Relaxed structures from a DFT study of the aqueous cleavage of the Si-O bond of C6H18O3Si3 (SMILES C[Si]1(C)O[Si](C)(C)[O:2][Si:1](C)(C)O1, between its mapped atoms) by OH⁻; 3 further explicit waters

They can include metastable forms and fragments. Learned potentials proposed many of the starting structures.

The reactants' complex (6 C, 25 H, 7 O and 3 Si atoms, charge -1, singlet), relaxed in B3LYP-D4 in a continuum of water:
41
pbc="F F F"
C 0.914 2.198 2.342
Si 0.102 1.711 0.749
C -0.654 3.149 -0.128
O 1.218 0.958 -0.236
Si 1.732 -0.629 -0.214
C 3.033 -0.837 1.089
C 2.323 -1.131 -1.889
O 0.379 -1.508 0.208
Si -0.854 -1.097 1.254
C -0.325 -1.441 2.996
C -2.402 -1.991 0.795
O -1.053 0.546 1.047
O 0.467 1.597 -3.059
O -3.177 0.887 -1.048
O -1.64 0.024 -3.001
O -0.9 -2.414 -2.347
H 0.178 2.651 3.026
H 1.711 2.937 2.158
H 1.361 1.327 2.844
H -1.13 2.855 -1.073
H 0.12 3.903 -0.344
H -1.416 3.619 0.516
H 3.351 -1.891 1.151
H 2.66 -0.532 2.078
H 3.919 -0.226 0.851
H 2.634 -2.188 -1.874
H 1.547 -1.007 -2.657
H 3.197 -0.523 -2.174
H 0.599 -0.897 3.247
H -0.139 -2.518 3.137
H -1.11 -1.133 3.705
H -2.708 -1.788 -0.24
H -2.252 -3.077 0.908
H -3.221 -1.689 1.468
H 0.836 1.485 -2.166
H -2.605 0.557 -1.817
H -0.351 0.997 -3.058
H -2.114 0.036 -3.844
H -2.586 0.831 -0.278
H -1.197 -1.484 -2.623
H -0.45 -2.269 -1.497

The products' complex (6 C, 25 H, 7 O and 3 Si atoms, charge -1, singlet), relaxed in B3LYP-D4 in a continuum of water:
41
pbc="F F F"
C 2.233 1.203 1.277
Si 0.613 1.815 0.602
C 0.5 3.667 0.586
O -0.609 1.232 1.553
Si -1.795 0.078 1.505
C -3.057 0.566 0.228
C -2.514 -0.083 3.206
O -1.118 -1.379 1.112
Si 0.625 -0.103 -1.868
C 2.394 -0.044 -2.471
C -0.567 0.063 -3.295
O 0.389 1.264 -0.931
O 0.347 -1.439 -0.999
O 0.995 -2.406 2.61
O 2.394 -2.582 0.179
O -1.169 -3.356 -2.008
H 2.381 1.545 2.314
H 3.074 1.576 0.67
H 2.268 0.102 1.271
H -0.469 3.996 0.177
H 0.597 4.072 1.607
H 1.302 4.103 -0.032
H -2.603 0.607 -0.775
H -3.479 1.56 0.452
H -3.887 -0.159 0.199
H -1.737 -0.367 3.936
H -3.302 -0.853 3.227
H -2.96 0.87 3.534
H 2.619 -0.904 -3.124
H 2.589 0.878 -3.044
H 3.098 -0.07 -1.623
H -1.609 0.07 -2.933
H -0.395 0.999 -3.853
H -0.458 -0.778 -4
H -0.561 -1.403 0.252
H 1.598 -2.502 1.839
H 0.184 -2.034 2.196
H 3.128 -1.953 0.128
H 1.631 -2.127 -0.305
H -2.072 -3.112 -1.758
H -0.598 -2.616 -1.64

An intermediate (6 C, 25 H, 7 O and 3 Si atoms, charge -1, singlet), relaxed in B3LYP-D4 in a continuum of water:
41
pbc="F F F"
C -1.764 -1.996 -2.463
Si -0.251 -1.268 -1.674
C 1.251 -2.332 -1.924
O 0.023 0.236 -2.318
Si 0.425 1.555 -1.369
C -1.121 2.57 -1.134
C 1.739 2.529 -2.256
O 1.001 0.964 0.034
Si 0.358 -0.348 1.218
C -0.386 1.03 2.274
C 2.099 -1.024 1.49
O -0.543 -1.051 -0.063
O -2.835 -1.336 3.241
O -3.283 -0.823 0.518
O 2.999 2.395 1.091
O -0.368 -1.592 2.365
H -2.003 -2.978 -2.024
H -2.637 -1.337 -2.331
H -1.601 -2.136 -3.544
H 1.111 -3.325 -1.465
H 1.452 -2.478 -2.998
H 2.14 -1.867 -1.469
H -0.925 3.442 -0.489
H -1.504 2.939 -2.1
H -1.913 1.968 -0.66
H 2.015 3.428 -1.682
H 1.381 2.857 -3.246
H 2.648 1.923 -2.402
H -1.245 1.468 1.739
H -0.736 0.698 3.262
H 0.342 1.844 2.413
H 2.846 -0.64 0.781
H 2.432 -0.766 2.511
H 2.099 -2.126 1.432
H -1.874 -1.421 2.945
H -3.278 -0.954 1.491
H -2.335 -0.91 0.279
H 3.127 2.051 1.987
H 2.252 1.848 0.716
H -0.28 -2.493 2.021
H -2.856 -0.544 3.799
